Relaxed point defects in Be2Si2AsP3 (C2)

Each is one defect in a periodic cell, named by the atoms that it adds and removes. Nearby atoms may have rearranged, and its site needn't be the most stable one. Unless it was free, the lattice is the bulk crystal's, which may come from another functional.

One interstitial B atom (As6BBe12P18Si12, charge +2, atomic moments summing to 0.5 μB), loosely relaxed in r2SCAN:
49
Lattice="3.4532 -7.7517 4.6257 3.4532 7.7517 4.6257 -4.613 0 9.2611" pbc="T T T"
P 1.142 -1.351 3.566
P 1.135 3.801 3.587
Be -0.514 -0.014 4.065
As 3.469 1.32 4.66
As 3.455 6.496 4.665
Be 1.719 -2.553 5.275
Be 1.686 2.563 5.282
P 0.085 -3.955 5.734
P 0.026 1.25 5.77
Si 4.017 -0.12 6.407
Si 4.034 5.092 6.431
Si 4.023 -5.32 6.518
P 2.278 -6.622 6.981
P 2.302 -1.414 7.005
P 2.295 3.767 6.963
Si 0.576 -5.27 7.511
Si 0.561 -0.065 7.522
Si 0.609 5.162 7.492
P -1.181 -1.349 8.14
P 4.609 1.229 8.16
Be 2.934 -2.607 8.696
Be -2.844 -0.05 8.674
Be 2.929 2.58 8.651
As 1.096 1.426 9.245
As 1.144 -3.837 9.268
As 1.183 6.491 9.294
Be -0.651 -2.618 9.804
Be 5.141 -0.02 9.868
Be -0.779 2.666 9.978
P 3.462 -1.314 10.355
P -2.334 1.217 10.386
Si 1.664 -5.313 10.99
Si 1.737 0.007 10.983
Si 1.774 5.057 11.032
P -0.062 -1.272 11.387
P -0.029 -6.651 11.577
P 0.065 3.726 11.642
Si -1.699 -5.27 12.105
Si -1.778 -0.051 12.143
Si -1.684 4.999 12.205
P 2.251 -3.89 12.738
P 2.277 1.223 12.798
Be 0.593 -2.349 12.941
Be 0.648 2.539 13.343
As -1.069 -3.88 13.973
B 1.047 -3.459 14.294
Be 2.849 -0.072 14.448
P 1.22 -1.475 15.021
P 1.176 3.828 15.024

One interstitial N atom (As6Be12NP18Si12, charge -3), loosely relaxed in r2SCAN:
49
Lattice="3.4532 -7.7517 4.6257 3.4532 7.7517 4.6257 -4.613 0 9.2611" pbc="T T T"
P 1.123 -1.341 3.49
P 1.025 3.823 3.728
Be -0.52 0.017 3.955
As 3.298 -3.862 4.528
Be 1.641 -2.58 5.181
Be 1.663 2.56 5.294
P 0.034 1.199 5.724
Si 4.284 -5.012 6.347
Si 4.031 5.118 6.332
Si 4.027 -0.043 6.363
P 2.388 -6.502 6.887
P 2.319 -1.427 6.905
P 2.347 3.769 6.957
Si 0.624 -5.27 7.439
Si 0.612 5.11 7.432
Si 0.614 -0.072 7.509
P -1.078 3.83 8.022
P -1.137 -1.342 8.15
P 4.546 1.25 8.126
Be -2.869 -0.082 8.633
Be 2.885 -2.57 8.693
Be 2.921 2.579 8.667
As 1.111 -3.839 9.232
As 1.172 6.507 9.237
As 1.12 1.362 9.267
Be 5.182 0.02 9.846
Be -0.624 -2.583 9.883
Be -1.109 2.914 10.05
P 3.496 -1.288 10.344
P -2.311 1.098 10.336
P 3.493 3.837 10.345
Si 1.76 -5.243 10.987
Si 1.704 -0.08 11.002
Si 1.772 5.096 11.032
P 0.022 -6.549 11.57
P 0.036 -1.442 11.62
P 0.112 3.796 11.648
Si -1.879 4.89 11.913
Si -1.784 -5.257 12.062
Si -1.705 -0.13 12.068
P 2.305 1.255 12.748
Be 0.662 2.564 13.283
Be 0.747 -2.936 13.802
As -1.182 1.353 13.839
As -1.207 6.431 13.777
Be 2.88 0.069 14.461
P 1.22 -1.151 15.019
P 1.165 3.829 14.951
N 1.039 -3.893 15.169

One interstitial N atom (As6Be12NP18Si12, charge -1), loosely relaxed in r2SCAN:
49
Lattice="3.4532 -7.7517 4.6257 3.4532 7.7517 4.6257 -4.613 0 9.2611" pbc="T T T"
P 1.131 -1.334 3.481
Be -0.54 -0.026 4.017
Be 1.767 -2.561 5.182
Be 1.636 2.63 5.188
P 0.185 -3.903 5.695
P 0.01 1.266 5.705
Si 3.977 0.013 6.338
Si 4.013 5.094 6.343
Si 3.972 -5.262 6.393
P 2.283 -6.632 6.9
P 2.286 -1.348 6.892
P 2.281 3.784 6.918
Si 0.593 -5.266 7.453
Si 0.607 0.008 7.499
Si 0.551 5.119 7.459
P 4.402 -3.903 8.147
P -1.119 -1.273 8.129
P 4.545 1.283 8.128
Be 2.82 -2.545 8.626
Be -2.858 -0.036 8.603
Be 2.897 2.63 8.67
As 1.089 -3.825 9.221
As 1.038 1.493 9.292
As 1.163 6.455 9.288
Be -0.65 -2.552 9.831
Be 5.129 -0.042 9.774
Be -0.912 2.832 9.959
P 3.437 -1.305 10.321
P -2.37 1.232 10.314
P -2.265 -3.904 10.396
Si 1.706 -5.226 10.983
Si 1.702 -0.003 10.991
Si 1.934 5.093 11.036
N -0.979 3.954 11.161
P -0.023 -1.354 11.525
P -0.016 -6.564 11.555
P 0.575 3.507 11.607
Si -1.973 5.045 11.97
Si -1.739 -5.223 12.13
Si -1.757 -0.033 12.067
P 2.231 -3.861 12.698
P 2.356 1.179 12.809
Be 0.6 -2.522 13.224
Be 0.763 2.51 13.401
As -1.17 6.409 13.744
As -1.179 1.431 13.817
As -1.114 -3.819 13.876
Be 2.857 -0.056 14.512
P 1.075 -1.252 14.938

One interstitial N atom (As6Be12NP18Si12, charge +1), loosely relaxed in r2SCAN:
49
Lattice="3.4532 -7.7517 4.6257 3.4532 7.7517 4.6257 -4.613 0 9.2611" pbc="T T T"
Si 0.909 2.325 2.095
N -0.257 1.239 2.729
P 1.208 -1.405 3.558
P 1.207 3.902 3.617
Be -0.312 0.13 3.935
As 3.461 6.581 4.676
As 2.974 -4.432 5.046
Be 1.609 -2.631 5.289
Be 1.685 2.594 5.285
P 0.04 1.259 5.783
P 1.926 -6.245 6.318
Si 3.945 -0.113 6.296
Si 4.031 5.106 6.424
P 2.262 -1.44 6.935
P 2.298 3.783 6.96
Si 0.323 -5.131 7.425
Si 0.56 -0.08 7.507
Si 0.572 5.125 7.489
P 4.46 1.177 8.016
P -1.197 -1.318 8.17
P -1.169 3.795 8.16
Be 2.894 -2.626 8.621
Be 2.899 2.587 8.634
Be -2.822 0.029 8.689
As 1.174 6.666 9.145
As 1.134 -3.87 9.208
As 1.176 1.326 9.26
Be 4.974 -0.096 9.651
Be -0.638 -2.641 9.837
Be -0.538 2.602 9.877
P 3.412 -1.388 10.34
P 3.298 3.934 10.314
P -2.09 1.214 10.37
Si 1.71 -5.261 11.004
Si 1.709 -0.096 11.02
Si 1.64 5.254 10.972
P -0.008 -6.592 11.58
P 0.009 -1.486 11.562
P -0.005 3.848 11.568
Si -1.8 -5.358 12.11
Si -1.678 -0.14 12.121
Si -1.707 5.156 12.162
P 2.165 1.254 12.774
Be 0.857 -2.457 13.231
Be 0.57 2.618 13.286
As -1.192 1.342 13.842
Be 2.814 0.039 14.444
P 1.144 -1.337 15
P 1.156 3.815 15.032

One interstitial N atom (As6Be12NP18Si12, charge -2, atomic moments summing to 0.6 μB), loosely relaxed in r2SCAN:
49
Lattice="3.4532 -7.7517 4.6257 3.4532 7.7517 4.6257 -4.613 0 9.2611" pbc="T T T"
P 1.11 -1.333 3.503
P 1.023 3.845 3.693
Be -0.525 0.026 3.958
As 3.289 -3.844 4.557
Be 1.635 -2.556 5.195
Be 1.662 2.572 5.271
P 0.025 1.217 5.719
Si 4.283 -5.031 6.338
Si 4.042 5.119 6.345
Si 4.015 -0.034 6.373
P 2.39 -6.503 6.89
P 2.305 -1.401 6.926
P 2.337 3.778 6.944
Si 0.624 -5.272 7.441
Si 0.616 5.13 7.424
Si 0.585 -0.053 7.505
P -1.065 3.828 7.998
P 4.526 1.264 8.142
P -1.141 -1.338 8.151
Be -2.859 -0.086 8.603
Be 2.882 -2.553 8.693
Be 2.901 2.621 8.673
As 1.114 -3.834 9.222
As 1.171 6.516 9.24
As 1.074 1.377 9.3
Be 5.173 0.03 9.847
Be -0.619 -2.588 9.885
Be -1.007 2.876 10.004
P 3.49 -1.272 10.336
P -2.339 1.055 10.339
P 3.497 3.838 10.346
N -2.353 3.772 10.504
Si 1.742 -5.242 10.97
Si 1.699 -0.081 11.033
Si 1.785 5.109 11.028
P 0.001 -6.547 11.573
P 0.035 -1.468 11.635
P 0.146 3.794 11.652
Si -1.856 4.856 11.871
Si -1.791 -5.236 12.083
Si -1.699 -0.147 12.097
P 2.309 1.25 12.766
Be 0.67 2.561 13.295
Be 0.763 -2.968 13.779
As -1.179 1.36 13.841
As -1.199 6.436 13.791
Be 2.867 0.046 14.474
P 1.193 -1.186 15.017
P 1.17 3.833 14.959

One interstitial N atom (As6Be12NP18Si12, atomic moments summing to 0.5 μB), loosely relaxed in r2SCAN:
49
Lattice="3.4532 -7.7517 4.6257 3.4532 7.7517 4.6257 -4.613 0 9.2611" pbc="T T T"
N -0.242 1.327 2.717
P 1.195 -1.388 3.547
P 1.201 3.896 3.555
Be -0.24 0.196 3.927
As 3.392 1.341 4.601
As 3.465 6.566 4.667
As 3.444 -3.969 4.757
Be 1.696 -2.644 5.258
Be 1.675 2.619 5.258
P 0.043 1.282 5.79
Si 4.005 -0.073 6.347
Si 4.033 5.103 6.417
Si 4.239 -5.322 6.542
P 1.707 -6.742 6.758
P 2.289 -1.412 6.925
P 2.297 3.786 6.957
Si 0.289 -5.213 7.477
Si 0.576 -0.071 7.504
Si 0.554 5.116 7.473
P 4.536 1.236 8.096
P -1.184 -1.317 8.153
P -1.178 3.829 8.163
Be 2.874 -2.66 8.583
Be 2.918 2.588 8.647
Be -2.818 0.033 8.675
As 1.2 6.657 9.139
As 1.115 -3.89 9.207
As 1.178 1.328 9.267
Be 4.966 -0.159 9.683
Be -0.648 -2.629 9.84
Be -0.556 2.603 9.854
P 3.355 -1.439 10.301
P 3.399 3.884 10.333
P -2.139 1.241 10.355
Si 1.714 -5.246 11.026
Si 1.665 -0.125 11.025
Si 1.701 5.209 10.967
P 0.002 3.845 11.549
P -0.012 -6.579 11.568
P -0.016 -1.493 11.587
Si -1.741 -5.269 12.147
Si -1.697 -0.119 12.102
Si -1.708 5.169 12.134
P 2.083 1.233 12.794
Be 0.59 -2.655 13.34
Be 0.516 2.615 13.279
Be 2.812 0.026 14.449
P 1.167 -1.321 14.979
P 1.146 3.808 15.007

One interstitial Ni atom (As6Be12NiP18Si12, charge +2, atomic moments summing to 1.6 μB), relaxed in r2SCAN:
49
Lattice="3.4532 -7.7517 4.6257 3.4532 7.7517 4.6257 -4.613 0 9.2611" pbc="T T T"
P 1.148 -1.314 3.517
P 1.139 3.85 3.528
Be -0.506 0.003 3.995
Be 1.695 -2.56 5.19
Be 1.682 2.579 5.212
P 0.035 1.252 5.695
Si 4.033 -5.219 6.402
Si 4.039 -0.058 6.374
Si 4.071 5.115 6.403
P 2.313 -6.567 6.923
P 2.311 -1.396 6.921
P 2.286 3.802 6.928
Si 0.587 -0.06 7.428
Si 0.555 5.186 7.382
Si 0.583 -5.257 7.501
P 4.624 1.259 8.12
P -1.136 3.862 8.119
P -1.145 -1.264 8.211
Be 2.934 -2.572 8.624
Be 2.993 2.529 8.623
Be -2.83 0.029 8.667
As 1.165 -3.802 9.249
As 1.162 1.293 9.249
Ni 1.171 3.737 9.238
As 1.165 6.525 9.249
Be 5.163 0.03 9.83
Be -0.603 -2.572 9.873
Be -0.663 2.534 9.878
P 3.477 -1.261 10.285
P -2.291 1.256 10.379
P 3.465 3.861 10.379
Si 1.746 -5.257 10.997
Si 1.742 -0.06 11.069
Si 1.769 5.183 11.114
P 0.018 -6.57 11.574
P 0.019 -1.395 11.578
P 0.039 3.801 11.572
Si -1.702 -5.219 12.093
Si -1.712 -0.061 12.126
Si -1.744 5.118 12.097
P 2.292 1.253 12.802
Be 0.631 -2.559 13.309
Be 0.647 2.58 13.287
As -1.143 -3.819 13.879
As -1.142 1.368 13.88
As -1.142 6.503 13.882
Be 2.831 0.002 14.501
P 1.177 -1.312 14.982
P 1.19 3.852 14.971

One interstitial Ni atom (As6Be12NiP18Si12, charge +1, atomic moments summing to 0.9 μB), loosely relaxed in r2SCAN:
49
Lattice="3.4532 -7.7517 4.6257 3.4532 7.7517 4.6257 -4.613 0 9.2611" pbc="T T T"
P 1.14 -1.31 3.512
P 1.136 3.852 3.521
Be -0.503 0.029 4.006
Be 1.682 -2.57 5.186
Be 1.695 2.592 5.213
P 0.052 1.265 5.715
Si 4.033 -5.219 6.396
Si 4.038 -0.067 6.376
Si 4.066 5.12 6.388
P 2.305 -6.552 6.927
P 2.309 -1.408 6.916
P 2.319 3.796 6.918
Si 0.583 -0.079 7.443
Si 0.599 5.18 7.428
Si 0.567 -5.241 7.487
P 4.622 1.251 8.125
P -1.113 3.865 8.141
P -1.16 -1.292 8.184
Be 2.932 -2.576 8.63
Be 2.978 2.528 8.595
Be -2.83 0.022 8.659
As 1.164 -3.805 9.249
As 1.164 1.273 9.249
Ni 1.175 3.713 9.235
As 1.162 6.574 9.25
Be 5.161 0.022 9.839
Be -0.604 -2.576 9.865
Be -0.645 2.537 9.901
P 3.487 -1.29 10.311
P -2.262 -3.899 10.352
P -2.289 1.253 10.373
P 3.442 3.86 10.357
Si 1.761 -5.239 11.011
Si 1.743 -0.079 11.054
Si 1.726 5.174 11.067
P 0.025 -6.55 11.573
P 0.02 -1.41 11.583
P 0.008 3.796 11.583
Si -1.705 -5.218 12.101
Si -1.71 -0.068 12.122
Si -1.74 5.12 12.114
P 2.276 1.264 12.784
Be 0.646 -2.568 13.313
Be 0.633 2.594 13.284
As -1.142 -3.811 13.88
As -1.143 1.36 13.879
As -1.142 6.525 13.882
Be 2.83 0.03 14.493
P 1.189 -1.31 14.989

One interstitial Ni atom (As16Be32NiP48Si32), loosely relaxed in r2SCAN:
129
Lattice="-13.8258 0 4.6403 -9.2128 -10.3356 -4.6208 9.2128 -10.3356 4.6208" pbc="T T T"
Be -10.991 -10.34 -4.016
Si -8.626 -7.828 -2.843
P -10.358 -9.16 -2.306
P -4.571 -6.641 -2.223
Si -6.33 -10.408 -1.767
Si -12.092 -7.829 -1.756
Si -6.328 -5.255 -1.751
P -2.322 -14.254 -1.099
P -8.083 -11.667 -1.098
P -13.846 -9.086 -1.089
P -2.313 -9.1 -1.096
P -8.09 -6.506 -1.096
P -2.333 -3.919 -1.104
Be -3.985 -12.926 -0.599
Be -9.747 -10.341 -0.592
Be -9.747 -5.176 -0.591
Be -3.988 -2.591 -0.596
Be -3.963 -7.812 -0.53
As 0.017 -16.743 0.012
As -5.755 -14.162 0.013
As -11.518 -11.578 0.015
As -0.003 -11.571 0.007
As -17.276 -8.989 0.024
As -5.764 -9.005 0.023
As -11.519 -6.412 0.019
As 0 -6.411 0.006
As -5.756 -3.826 0.013
As 0.001 -1.245 0.01
Be -7.534 -18.092 0.606
Be -13.294 -15.506 0.621
Be -1.77 -15.508 0.601
Be -19.055 -12.923 0.62
Be -7.535 -12.92 0.603
Be -13.296 -10.34 0.612
Be -1.777 -10.343 0.61
Be -19.053 -7.753 0.632
Be -7.538 -7.754 0.609
Be -13.299 -5.176 0.618
Be -1.779 -5.169 0.598
Be -7.536 -2.59 0.611
P -3.417 -16.845 1.11
P -9.185 -14.252 1.099
P -14.94 -11.68 1.119
P -3.424 -11.68 1.111
P -20.703 -9.085 1.122
P -9.181 -9.095 1.116
P -14.948 -6.51 1.116
P -3.415 -6.512 1.123
P -9.183 -3.928 1.116
P -3.423 -1.343 1.108
Si -5.166 -15.58 1.777
Si -10.929 -12.993 1.779
Si 0.565 -12.973 1.783
Si -16.688 -10.413 1.788
Si -5.17 -10.416 1.785
Si -10.929 -7.828 1.784
Si 0.588 -7.827 1.773
Si -16.702 -5.26 1.799
Si -5.169 -5.242 1.779
Si -10.931 -2.662 1.787
Si 0.588 -2.661 1.775
Si -5.169 -0.078 1.781
P -6.895 -16.915 2.316
P -12.655 -14.326 2.332
P -1.147 -14.328 2.316
P -18.422 -11.741 2.33
P -6.905 -11.744 2.319
P -12.661 -9.159 2.322
P -1.143 -9.159 2.318
P -6.902 -6.575 2.32
P -12.665 -3.993 2.327
P -1.146 -3.993 2.312
P -6.902 -1.409 2.322
Si -8.624 -15.574 2.845
Si -14.394 -12.996 2.876
Si -2.875 -12.995 2.865
Si -8.642 -10.415 2.872
Si 2.883 -10.413 2.859
Si -14.398 -7.828 2.87
Si -2.876 -7.83 2.874
Si -8.637 -5.245 2.87
Si 2.884 -5.245 2.859
Si -14.401 -2.664 2.877
Si -2.879 -2.66 2.862
Si -8.635 -0.079 2.875
P -10.373 -16.843 3.501
P -4.623 -14.258 3.532
P -10.397 -11.674 3.533
P 1.127 -11.664 3.535
P -4.634 -9.087 3.535
P 6.891 -9.084 3.524
P -10.39 -6.504 3.537
P 1.13 -6.503 3.524
P -4.628 -3.922 3.534
P -10.391 -1.336 3.538
Be -6.291 -18.094 4.033
Be -12.035 -15.501 4.05
Be -6.241 -12.891 4.022
Be -12.053 -10.34 4.039
Be -0.535 -10.341 4.032
Be -6.294 -7.756 4.036
Be 5.228 -7.759 4.026
Be -12.053 -5.176 4.04
Be -0.535 -5.177 4.025
Be -6.29 -2.593 4.034
Be -12.053 -0.009 4.043
As -8.012 -14.127 4.616
As -2.304 -11.58 4.642
As -8.063 -8.996 4.643
As 3.458 -8.998 4.635
As -2.304 -6.415 4.647
As -8.063 -3.827 4.644
Be -9.845 -12.924 5.238
Be -4.082 -10.34 5.235
Be -9.842 -7.757 5.24
Ni -9.738 -15.637 5.363
P -5.727 -11.672 5.749
P -11.489 -9.094 5.747
P 0.036 -9.099 5.737
P -5.728 -6.509 5.744
P -11.488 -3.927 5.746
P -11.516 -14.222 5.773
Si -7.479 -10.408 6.412
Si -1.722 -7.85 6.399
Si -7.477 -5.243 6.41
P -3.454 -9.168 6.948
P -9.208 -11.746 6.951
P -9.209 -6.577 6.952
Si -5.179 -7.825 7.498
